Relaxed structures: amorphous Ge11Se81Te8

A learned potential made each cell by melting and quenching, and DFT then relaxed it at 0 K.

A cell of the glass, with its volume free (Ge11Se81Te8), relaxed in r2SCAN+rVV10:
100
Lattice="14.5968 0 0 0 14.5968 0 0 0 14.5968" pbc="T T T"
Se 11.63 6.185 0.396
Se 5.253 8.703 0.5
Se 12.103 2.243 0.607
Se 2.593 11.623 0.555
Se 8.662 12.81 0.6
Se 7.131 4.967 0.701
Se 1.912 13.869 0.678
Se 13.139 11.358 0.92
Se 0.661 4.618 1.054
Se 1.014 8.24 1.232
Se 4.207 6.83 1.538
Te 10.81 8.361 1.496
Ge 0.712 10.593 1.574
Se 9.05 4.217 1.841
Ge 8.317 1.943 1.879
Ge 13.39 5.703 2.009
Se 8.57 10.919 2.056
Se 5.43 0.027 2.747
Se 5.862 5.693 2.672
Se 8.719 7.639 2.794
Se 9.852 0.441 2.863
Se 6.286 2.169 3.119
Se 14.197 7.682 3.075
Ge 13.172 12.081 3.192
Se 13.176 14.472 3.32
Se 12.281 4.203 3.518
Se 2.952 2.263 3.754
Se 0.647 11.156 3.9
Se 2.212 14.509 3.955
Se 5.281 11.4 4.081
Se 9.46 11.676 4.095
Se 1.121 3.449 4.432
Se 11.606 10.807 4.477
Se 10.301 1.739 4.812
Ge 5.703 13.592 4.868
Ge 9.452 7.048 5.005
Se 0.195 0.031 5.056
Se 5.638 8.184 5.086
Se 8.892 4.728 5.203
Se 11.816 7.448 5.234
Se 2.195 8.079 5.524
Se 12.643 5.289 5.585
Se 11.523 0.071 6.058
Se 4.045 6.731 6.061
Ge 4.951 10.251 6.126
Se 7.73 13.958 6.055
Se 0.8 3.033 6.743
Se 4.23 14.124 6.673
Se 8.291 8.196 6.811
Se 2.709 9.919 6.911
Se 5.561 3.107 7.434
Se 13.416 12.373 7.386
Se 8.736 4.56 7.541
Se 6.522 5.267 7.837
Ge 6.189 13.347 7.787
Se 2.174 4.559 7.9
Se 10.693 0.684 8.146
Se 11.516 2.938 8.057
Se 10 10.735 8.122
Se 6.143 10.966 8.068
Se 13.838 6.379 8.407
Se 10.021 8.32 8.415
Se 13.414 8.689 8.483
Se 14.577 13.753 8.798
Se 3.833 3.229 8.939
Se 11.802 11.688 9.128
Se 1.941 12.508 9.588
Te 0.83 9.529 9.816
Se 3.152 14.563 9.799
Se 6.641 14.321 9.905
Se 8.811 13.471 10.194
Ge 11.095 3.202 10.381
Se 13.607 5.721 10.655
Se 8.821 2.664 10.827
Te 2.306 6.236 10.762
Te 7.832 7.026 10.812
Se 11.242 5.503 10.899
Se 5.548 9.465 11.159
Se 12.806 1.752 11.271
Se 8.616 11.558 11.594
Se 3.795 10.964 11.717
Se 11.105 8.888 11.815
Se 1.85 3.927 11.855
Te 14.242 10.574 12.086
Ge 3.502 14.504 12.145
Se 6.078 5.869 12.278
Se 11.531 0.058 12.358
Se 4.914 1.806 12.547
Se 9.097 8.203 12.804
Se 2.565 7.563 12.882
Ge 4.935 7.88 12.856
Se 4.887 12.723 12.909
Se 1.321 14.443 13.069
Te 9.079 3.505 13.236
Te 13.226 8.369 13.352
Se 10.01 12.031 13.413
Se 3.435 3.364 13.472
Te 13.867 3.483 13.781
Se 8.246 1.231 14.208
Se 12.576 0.067 14.479

A cell of the glass, with its volume free (Ge11Se81Te8), relaxed in r2SCAN+rVV10:
100
Lattice="14.6161 0 0 0 14.6161 0 0 0 14.6161" pbc="T T T"
Se 1.56 5.809 0.034
Ge 5.482 13.22 0.001
Se 1.817 9.485 0.07
Se 10.874 2.916 0.165
Se 1.027 2.38 0.424
Se 10.485 12.006 0.45
Se 5.5 0.909 0.59
Se 6.953 4.053 0.726
Se 9.08 13.799 1.048
Te 12.468 1.234 1.201
Se 9.272 10.167 1.209
Se 4.878 4.943 1.311
Se 5.179 7.277 1.404
Se 13.141 8.104 1.371
Se 13.898 12.522 1.407
Se 10.77 4.729 1.696
Se 5.879 11.806 1.934
Se 1.504 12.255 2.15
Se 2.503 14.337 2.1
Se 2.249 8.98 2.386
Ge 10.521 0.227 2.613
Se 0.251 2.599 2.679
Se 9.182 7.318 2.73
Te 2.364 5.743 3.138
Ge 0.029 8.495 3.182
Se 9.024 1.916 3.407
Se 7.1 13.039 3.527
Se 2.305 3.203 3.746
Ge 5.819 7.209 3.707
Se 10.64 3.558 3.778
Se 7.765 5.89 3.999
Se 10.686 8.208 4.278
Se 11.488 13.486 4.322
Se 2.817 0.268 4.416
Se 0.275 6.433 4.412
Se 5.756 9.422 4.572
Se 13.659 10.151 4.553
Se 4.218 5.958 5.028
Se 9.578 10.153 4.999
Se 5.622 12.721 5.496
Te 3.406 8.83 5.613
Se 0.91 14.381 5.639
Se 14.053 1.603 5.723
Se 9.706 13.673 5.856
Se 2.675 11.364 6
Se 7.25 2.993 6.143
Se 4.938 2.571 6.16
Ge 0.544 10.474 6.421
Se 8.215 9.387 6.71
Se 12.732 4.354 7.105
Te 10.217 1.143 7.203
Se 1.965 4.589 7.32
Se 6.501 13.823 7.336
Ge 0.115 3.113 7.467
Se 13.705 11.906 7.642
Se 9.536 5.627 7.726
Se 13.161 8.017 7.672
Se 0.934 8.481 7.673
Ge 7.523 4.457 8.043
Se 5.72 6.035 8.145
Se 4.482 1.751 8.321
Se 9.991 9.282 8.326
Se 12.176 0.163 8.518
Se 7.926 12.446 8.646
Se 12.979 6.013 8.776
Ge 3.236 3.664 9.118
Se 0.583 12.84 9.213
Se 5.968 9.245 9.338
Se 0.236 1.863 9.499
Se 3.664 9.619 9.471
Te 9.338 7.287 9.722
Se 7.685 2.899 9.868
Se 4.597 5.371 10.078
Se 6.684 11.33 10.288
Se 11.406 3.331 10.516
Se 11.31 14.273 10.616
Se 1.607 3.268 10.81
Se 0.939 11.292 10.933
Se 1.773 6.804 11.096
Se 9.264 3.998 11.243
Se 4.68 0.775 11.305
Se 3.145 8.664 11.579
Te 14.06 7.653 11.837
Se 11.967 1.55 11.911
Se 9.457 9.907 11.864
Se 13.688 11.372 12.362
Se 8.181 0.434 12.476
Te 2.596 0.178 12.6
Ge 6.185 1.524 13.017
Se 6.522 3.892 13.041
Se 11.292 9.006 13.041
Se 7.23 12.852 12.988
Te 10.527 6.592 13.452
Se 5.893 10.221 13.508
Se 3.443 12.568 13.477
Ge 8.061 9.523 13.827
Se 13.851 13.261 13.768
Se 14.603 4.163 13.968
Se 8.083 7.119 14.079
Ge 0.219 7.774 14.335

A cell of the glass, with its volume free (Ge11Se81Te8), relaxed in r2SCAN+rVV10:
100
Lattice="14.5357 0 0 0 14.5357 0 0 0 14.5357" pbc="T T T"
Se 12.595 12.047 0.064
Se 6.974 9.811 0.159
Se 4.34 3.035 0.424
Se 2.258 4.093 0.427
Se 9.82 7.14 0.36
Se 1.445 0.021 0.539
Se 3.887 7.7 0.465
Te 5.434 13.144 0.907
Se 9.201 13.757 0.899
Se 10.297 2.776 1.032
Se 8.455 4.206 0.953
Se 3.31 11.252 1.719
Se 0.211 6.568 1.848
Te 12.044 4.383 2.028
Ge 7.525 9.522 2.45
Se 12.045 12.566 2.417
Te 13.238 1.524 2.593
Se 11.954 8.683 2.831
Se 1.9 12.708 2.782
Te 14.037 10.161 2.871
Se 7.748 7.247 3.087
Se 9.303 10.981 3.067
Se 1.181 8.205 3.204
Se 1.045 2.274 3.314
Se 6.89 2.561 3.317
Se 13.658 13.711 3.696
Se 5.932 10.616 3.887
Se 4.402 8.835 4.089
Se 9.978 0.778 4.348
Se 10.817 4.442 4.352
Se 4.307 0.123 4.493
Se 6.628 0.517 4.457
Se 10.565 9.571 4.518
Te 0.804 4.352 4.738
Ge 6.207 7.51 4.886
Se 7.383 4.165 4.951
Se 11.301 2.522 5.506
Se 5.386 5.361 5.486
Se 10.637 13.429 5.452
Se 12.691 7.964 6.038
Se 1.857 10.244 5.955
Se 7.224 8.69 6.719
Se 14.331 11.117 6.732
Se 3.832 0.242 6.776
Se 14.142 3.614 6.862
Se 8.809 12.786 6.966
Se 3.543 11.362 7.159
Se 3.434 2.492 7.38
Se 11.893 6.305 7.473
Se 12.97 14.436 7.606
Se 8.009 6.666 7.732
Se 13.367 9.364 7.882
Se 2.238 6.431 7.988
Se 4.351 7.495 7.988
Se 6.898 3.344 8.111
Se 8.93 2.21 8.218
Ge 1.182 2.323 8.156
Se 10.001 11.261 8.239
Se 0.634 0.005 8.458
Se 10.079 7.208 8.665
Ge 3.777 9.675 8.825
Se 7.891 0.307 9.21
Se 5.831 12.524 9.304
Se 11.46 0.283 9.369
Se 12.22 3.597 9.414
Ge 11.046 12.543 10.015
Se 1.798 9.504 10.121
Ge 1.723 7.124 10.189
Te 3.944 14.209 10.189
Se 1.557 3.371 10.271
Se 5.538 10.451 10.28
Se 13.287 11.638 10.291
Se 6.253 3.37 10.425
Ge 14.005 4.331 10.83
Se 14.012 6.741 10.765
Se 10.361 3.939 10.964
Se 7.345 1.354 11.205
Se 8.29 8.173 11.519
Se 3.375 6.131 11.601
Te 10.867 8.919 11.664
Se 9.563 12.408 11.873
Se 13.735 0.289 11.979
Se 2.925 12.805 12.001
Se 13.305 10.319 12.2
Se 11.423 5.28 12.549
Te 7.788 4.124 12.945
Se 4.46 1.669 13.041
Se 11.723 0.962 13.051
Se 13.267 3.859 13.051
Se 0.774 1.466 13.212
Se 3.562 9.357 13.366
Ge 10.816 13.382 13.655
Se 6.212 5.955 13.808
Ge 2.45 6.204 13.797
Ge 7.808 7.769 13.771
Ge 3.524 14.156 13.931
Se 0.267 7.138 14.08
Se 10.917 9.127 14.235
Se 1.932 10.694 14.334
Se 7.351 0.255 14.414

A cell of the glass, with its volume free (Ge11Se81Te8), relaxed in r2SCAN+rVV10:
100
Lattice="14.5477 0 0 0 14.5477 0 0 0 14.5477" pbc="T T T"
Se 10.6 0.146 0.149
Se 2.644 14.533 0.111
Se 6.624 6.007 0.618
Ge 3.311 12.301 0.571
Se 5.682 12.145 0.685
Se 10.085 6.242 0.772
Se 6.015 1.675 0.984
Se 3.959 8.747 1.122
Te 13.922 0.006 1.317
Se 12.331 5.686 1.461
Se 10.656 9.637 1.45
Se 12.621 12.406 1.697
Se 13.578 7.613 1.84
Se 8.497 10.297 1.993
Se 1.64 3.05 2.12
Se 9.127 3.217 2.106
Te 8.713 12.875 2.336
Se 3.473 4.573 2.58
Se 2.108 11.9 2.57
Se 5.59 6.702 2.697
Se 7.513 1.557 2.75
Te 11.282 2.214 2.88
Ge 3.159 9.814 2.971
Se 10.985 12.888 3.393
Se 2.144 1.217 3.499
Se 7.015 5.321 4.044
Se 1.471 8.445 3.984
Se 5.265 10.16 4.213
Se 0.384 4.724 4.656
Te 8.694 7.101 4.694
Se 14.329 9.962 4.692
Ge 2.768 4.969 4.833
Se 5.245 12.357 4.821
Se 0.322 1.341 5.034
Se 10.638 9.782 5.011
Se 0.176 13.481 5.169
Se 11.227 3.123 5.308
Se 3.865 6.827 5.87
Se 12.047 6.155 6.008
Se 6.76 1.344 6.079
Se 11.794 1.206 6.542
Se 3.487 3.341 6.462
Se 10.768 11.678 6.488
Se 8.097 13.974 6.461
Ge 11.846 8.46 6.585
Se 14.247 5.688 6.731
Se 7.373 7.787 6.834
Se 2.474 10.822 6.878
Se 3.528 0.145 6.967
Se 13.917 9.566 6.974
Se 7.339 10.104 6.969
Te 4.48 12.331 7.374
Se 14.197 13.332 7.446
Ge 4.599 5.187 7.47
Ge 9.835 0.495 7.706
Se 6.944 4.792 7.683
Ge 9.439 10.497 8.083
Ge 6.798 2.477 8.187
Ge 1.558 14.523 8.313
Se 2.584 9.015 8.401
Se 10.517 8.439 8.562
Se 0.948 2.203 8.889
Se 10.988 13.443 9.066
Se 8.905 2.092 9.188
Se 12.451 3.948 9.278
Se 10.531 5.151 9.729
Se 3.933 5.866 9.668
Se 5.333 7.777 9.659
Se 5.083 1.963 9.778
Se 9.308 12.021 9.933
Se 2.16 13.435 10.331
Se 7.533 7.296 10.422
Se 1.482 9.426 10.441
Se 13.829 8.607 10.522
Se 12.372 10.475 10.614
Se 12.096 2.033 10.711
Ge 14.372 1.406 10.838
Se 14.398 13.539 10.825
Se 5.77 11.115 11.174
Se 6.268 2.921 11.627
Se 10.822 6.568 11.582
Se 0.901 5.959 12.125
Se 4.146 9.86 12.329
Se 7.773 10.499 12.354
Se 7.818 14.007 12.534
Se 7.43 8.199 12.594
Se 0.968 2.15 12.799
Se 4.16 0.232 12.872
Te 12.449 11.532 12.915
Se 4.523 3.73 12.988
Se 2.496 11.297 13.111
Se 9.146 1.252 13.223
Te 9.806 4.856 13.263
Te 14.132 4.201 13.387
Se 5.063 5.979 13.39
Se 10.818 9.622 13.653
Se 12.712 0.969 13.807
Se 1.839 7.267 13.9
Ge 6.08 14.256 14.166
Se 14.524 8.583 14.469

A cell of the glass, with its volume free (Ge11Se81Te8), relaxed in r2SCAN+rVV10:
100
Lattice="14.5941 0 0 0 14.5941 0 0 0 14.5941" pbc="T T T"
Te 0.11 12.125 0.068
Se 13.95 2.28 0.234
Ge 3.046 4.588 0.246
Se 5.289 5.421 0.22
Te 2.443 8.668 0.241
Se 6.575 10.201 0.514
Se 9.555 7.076 0.573
Se 11.729 2.714 0.727
Ge 5.735 3.086 0.678
Se 3.463 2.38 1.02
Se 8.587 0.011 1.252
Se 3.838 12.774 1.516
Se 2.086 6.021 1.895
Se 9.039 9.985 2.32
Se 12.944 6.287 2.449
Se 8.88 2.032 2.543
Se 0.113 4.778 2.462
Se 11.916 12.021 2.521
Se 2.583 9.498 2.62
Se 6.64 2.637 2.83
Se 7.312 6.389 3.057
Se 0.298 9.927 3.121
Se 0.596 13.841 3.195
Se 4.383 14.263 3.192
Se 11.307 14.009 3.62
Se 11.005 10.252 3.734
Ge 7.756 8.627 3.821
Se 12.97 2.56 4.009
Se 5.574 9.549 4.031
Se 6.364 13.085 3.966
Se 9.065 5.338 4.216
Ge 13.412 0.253 4.432
Ge 0.63 11.825 4.523
Se 13.015 7.205 4.619
Se 2.161 3.199 5.162
Se 2.39 5.475 5.356
Se 2.779 12.014 5.528
Se 4.791 8.095 5.709
Se 9 8.354 5.841
Ge 14.469 2.783 5.86
Se 13.322 11.732 5.941
Se 6.951 14.13 5.939
Te 11.855 5.467 6.092
Se 8.141 5.183 6.391
Se 10.206 0.601 6.534
Se 7.48 2.943 6.535
Se 9.283 10.588 6.623
Se 14.269 0.535 6.658
Se 3.76 0.884 6.89
Se 13.849 4.518 7.356
Ge 2.878 10.565 7.43
Se 5.207 13.742 7.514
Se 1.064 9.042 7.573
Se 4.956 9.443 7.619
Se 2.825 5.923 7.719
Se 10.717 13.242 7.789
Ge 9.127 2.07 8.039
Se 4.567 2.818 8.045
Te 11.851 8.207 8.004
Ge 14.22 10.882 7.997
Se 2.503 3.835 8.748
Se 10.645 3.642 8.929
Se 8.805 10.105 8.936
Se 6.151 6.074 9.089
Se 12.248 10.467 9.202
Se 0.693 12.658 9.205
Se 2.872 11.807 9.48
Se 8.358 6.58 9.724
Se 7.961 0.916 9.757
Ge 9.39 13.617 9.776
Se 7.699 11.895 9.905
Se 12.101 6.65 10
Te 1.857 1.018 10.126
Se 14.395 6.37 10.386
Se 9.266 4.598 10.599
Se 11.597 13.803 10.689
Se 14.286 2.059 11.014
Te 5.604 5.679 11.64
Se 0.439 9.768 11.556
Se 3.843 1.473 11.665
Se 3.207 6.528 11.932
Se 4.724 9.715 12.026
Se 10.16 9.327 12.237
Se 4.539 13.858 12.203
Se 0.169 7.572 12.368
Se 2.097 4.556 12.659
Se 13.447 10.95 12.778
Ge 13.831 0.77 12.975
Se 11.735 14.168 13.066
Se 6.63 2.308 13.221
Se 1.137 13.958 13.227
Se 6.334 8.604 13.399
Te 8.876 0.944 13.518
Se 11.146 4.149 13.462
Se 3.259 10.772 13.528
Se 10.139 11.243 13.625
Se 11.214 7.929 13.787
Te 7.747 12.134 13.852
Se 9.085 4.954 14.077
Se 5.195 13.947 14.44

A cell of the glass, with its volume free (Ge11Se81Te8), relaxed in r2SCAN+rVV10:
100
Lattice="14.6211 0 0 0 14.6211 0 0 0 14.6211" pbc="T T T"
Se 7.767 10.265 0.015
Ge 13.884 4.869 0.198
Se 6.66 6.614 0.277
Se 9.991 9.543 0.313
Se 0.84 12.205 0.302
Se 14.247 7.151 0.799
Se 13.3 11.368 0.956
Se 3.292 0.578 1.093
Se 4.515 9.949 1.051
Te 10.331 13.373 1.065
Se 10.539 4.17 1.391
Ge 6.545 8.72 1.36
Se 7.838 14.12 1.403
Se 2.683 8.522 1.457
Se 3.549 4.598 1.649
Se 14.285 3.441 2.062
Ge 5.746 5.418 2.118
Se 12.287 7.467 2.06
Se 7.089 3.525 2.747
Se 4.686 0.068 2.942
Te 7.572 12.167 3.041
Ge 12.241 4.107 3.067
Se 1.526 9.749 3.074
Se 12.916 11.955 3.172
Se 12.184 14.236 3.241
Se 7.427 8.23 3.525
Se 2.931 5.139 3.901
Se 5.432 6.937 3.953
Se 3.408 13.036 4.045
Se 12.494 6.283 4.066
Se 8.254 4.539 4.542
Se 11.325 2.579 4.623
Se 1.875 1.843 4.666
Se 8.095 0.959 4.793
Se 2.633 9.388 5.104
Se 6.867 13.589 5.106
Se 13.951 14.552 5.076
Se 3.756 3.319 5.164
Se 10.43 12.258 5.514
Te 10.432 9.73 5.733
Ge 2.809 14.519 5.809
Ge 13.199 1.975 5.974
Te 1.314 7.335 5.987
Te 6.266 10.12 5.987
Se 0.235 3.662 6.089
Se 6.718 4.821 6.221
Se 4.684 0.904 6.894
Se 8.749 1.699 6.921
Se 13.268 5.303 7.007
Se 8.451 9.412 7.249
Se 1.33 13.511 7.409
Se 10.967 13.348 7.527
Se 14.004 10.13 7.632
Se 6.986 2.918 7.797
Se 5.398 11.638 7.81
Se 9.532 6.58 8.215
Se 0.767 8.302 8.233
Se 12.567 1.724 8.284
Se 3.833 9.927 8.494
Te 3.055 1.748 8.746
Ge 12.257 4.039 8.72
Se 8.954 13.483 8.688
Se 9.906 4.316 8.772
Se 4.953 5.818 8.752
Se 12.249 9.902 9.136
Se 2.692 13.879 9.364
Se 1.435 5.041 9.545
Se 2.29 10.971 9.885
Se 9.216 11.638 10.221
Se 7.004 8.828 10.282
Ge 8.871 7.291 10.426
Ge 3.582 4.946 10.471
Ge 5.947 6.774 10.719
Se 0.466 1.607 10.927
Se 12.698 4.795 10.978
Se 13.105 11.027 11.036
Se 10.41 1.842 11.288
Ge 0.233 3.953 11.271
Se 4.29 2.874 11.408
Se 7.776 5.499 11.528
Se 8.14 1.612 11.608
Se 10.807 8.037 11.576
Se 6.016 11.863 11.845
Se 4.012 6.636 12.116
Se 1.171 8.49 12.084
Se 2.686 10.274 12.107
Te 4.6 13.909 12.128
Se 11.446 14.505 12.132
Se 8.333 12.491 12.152
Se 13.701 9.439 12.657
Se 0.331 13.178 12.883
Te 0.669 1.084 13.441
Se 1.167 4.446 13.413
Se 5.038 3.983 13.527
Se 10.262 7.526 13.806
Se 8.264 2.286 13.913
Se 11.749 4.256 13.945
Se 11.777 0.411 14.4
Se 6.011 2.066 14.492
Se 3.74 13.253 14.46
